Relaxed structures: Fm-3m Au(100) on Amm2 BaTiO3(100)

2 cells of Au(100) on 1 of BaTiO3(100), with [010] along [011]; the film is strained by −2.3% and −2.5% in the plane and +3.7% along its normal. The learned potential PET-MAD placed the film on the substrate, for up to three pairs of terminations. DFT then relaxed up to 6 Å on each side of the interface, with the rest of the substrate held and the rest of the film rigid, and the same atoms of each slab alone.

The interface (12 Au, 5 Ba, 15 O and 5 Ti atoms), relaxed in r2SCAN+rVV10:
37
Lattice="4.0134 0 0 0.0106 4.0134 0 0 0 44.8" pbc="T T F"
O 2.067 2.065 6.954
Ba 0.015 4.011 7.001
Ti 1.984 1.973 8.846
O 2.048 0.068 8.86
O 0.071 2.046 8.86
Ba 0.006 0.003 10.897
O 2.067 2.062 10.889
O 2.055 0.081 12.859
Ti 1.97 1.965 12.859
O 0.087 2.055 12.859
Ba 0.005 0.005 14.845
O 2.067 2.062 14.845
O 2.055 0.081 16.83
Ti 1.97 1.965 16.83
O 0.087 2.055 16.83
Ba 0.005 0.005 18.816
O 2.067 2.062 18.816
O 2.061 0.094 20.797
Ti 1.963 1.958 20.778
O 0.1 2.06 20.797
Ba 0.01 0.01 22.825
O 2.079 2.073 22.788
O 2.076 0.12 24.719
Ti 1.957 1.952 24.683
O 0.125 2.076 24.718
Au 3.901 1.901 27.226
Au 1.912 3.895 27.226
Au 1.935 1.932 29.316
Au 3.951 3.942 29.36
Au 3.961 1.95 31.494
Au 1.958 3.957 31.494
Au 1.957 1.954 33.631
Au 3.968 3.96 33.631
Au 3.96 1.949 35.777
Au 1.958 3.956 35.777
Au 1.954 1.949 37.914
Au 3.966 3.956 37.914

The slab of Amm2 BaTiO3(100) alone (5 Ba, 15 O and 5 Ti atoms), relaxed in r2SCAN+rVV10:
25
Lattice="4.0134 0 0 0.0106 4.0134 0 0 0 32" pbc="T T F"
O 2.067 2.065 7.086
Ba 0.015 4.011 7.133
O 2.048 0.068 8.993
O 0.071 2.046 8.993
Ti 1.984 1.973 8.978
Ba 0.006 0.003 11.03
O 2.067 2.062 11.021
O 2.055 0.081 12.991
Ti 1.97 1.965 12.991
O 0.087 2.055 12.991
Ba 0.005 0.005 14.977
O 2.067 2.062 14.977
O 2.055 0.081 16.963
Ti 1.97 1.965 16.963
O 0.087 2.055 16.963
Ba 0.005 0.005 18.948
O 2.067 2.062 18.948
O 2.061 0.096 20.929
Ti 1.954 1.95 20.915
O 0.102 2.061 20.929
O 2.075 2.07 22.921
Ba 0.011 0.011 23.004
Ti 1.958 1.952 24.793
O 2.099 0.147 24.906
O 0.153 2.099 24.906

The strained slab of Fm-3m Au(100) alone (12 Au atoms), relaxed in r2SCAN+rVV10:
12
Lattice="4.0134 0 0 0.0106 4.0134 0 0 0 24" pbc="T T F"
Au 3.967 1.959 6.688
Au 1.966 3.965 6.688
Au 1.96 1.959 8.793
Au 3.972 3.966 8.793
Au 3.967 1.96 10.937
Au 1.966 3.966 10.937
Au 1.964 1.962 13.064
Au 3.976 3.969 13.064
Au 3.967 1.957 15.21
Au 1.966 3.964 15.21
Au 1.961 1.958 17.348
Au 3.973 3.964 17.348

The interface (12 Au, 5 Ba, 15 O and 5 Ti atoms), relaxed in r2SCAN+rVV10:
37
Lattice="4.0134 0 0 0.0106 4.0134 0 0 0 44.8" pbc="T T F"
O 2.101 0.146 6.541
O 0.157 2.097 6.54
Ti 1.956 1.95 6.661
Ba 0.008 0.006 8.458
O 2.075 2.068 8.54
O 2.066 0.1 10.527
Ti 1.951 1.947 10.543
O 0.108 2.064 10.526
Ba 0.005 0.005 12.508
O 2.067 2.062 12.508
O 2.055 0.081 14.493
Ti 1.97 1.965 14.493
O 0.087 2.055 14.493
Ba 0.005 0.005 16.479
O 2.067 2.062 16.479
O 2.055 0.081 18.465
Ti 1.97 1.965 18.465
O 0.087 2.055 18.465
Ba 0.009 0.009 20.442
O 2.065 2.059 20.427
O 2.048 0.065 22.463
O 0.07 2.047 22.463
Ti 1.991 1.985 22.494
Ba 0.008 0.007 24.368
O 2.065 2.06 24.374
Au 0.007 1.976 27.533
Au 2.02 3.981 27.533
Au 2.014 1.974 29.654
Au 0.013 3.981 29.651
Au 0.008 1.973 31.791
Au 2.02 3.979 31.791
Au 2.014 1.972 33.911
Au 0.013 3.979 33.911
Au 4.018 1.967 36.057
Au 2.016 3.974 36.057
Au 2.012 1.967 38.194
Au 0.01 3.974 38.194

The slab of Amm2 BaTiO3(100) alone (5 Ba, 15 O and 5 Ti atoms), relaxed in r2SCAN+rVV10:
25
Lattice="4.0134 0 0 0.0106 4.0134 0 0 0 32" pbc="T T F"
O 2.101 0.146 7.088
O 0.157 2.097 7.087
Ti 1.956 1.95 7.207
Ba 0.008 0.006 9.005
O 2.075 2.068 9.086
O 2.066 0.1 11.073
Ti 1.951 1.947 11.089
O 0.108 2.064 11.073
Ba 0.005 0.005 13.054
O 2.067 2.062 13.054
O 2.055 0.081 15.04
Ti 1.97 1.965 15.04
O 0.087 2.055 15.04
Ba 0.005 0.005 17.026
O 2.067 2.062 17.026
O 2.055 0.081 19.011
Ti 1.97 1.965 19.011
O 0.087 2.055 19.011
Ba 0.008 0.01 20.971
O 2.065 2.059 20.987
O 2.046 0.063 23.008
O 0.07 2.046 23.008
Ti 1.988 1.987 23.025
Ba 0.003 0.008 24.87
O 2.067 2.06 24.92
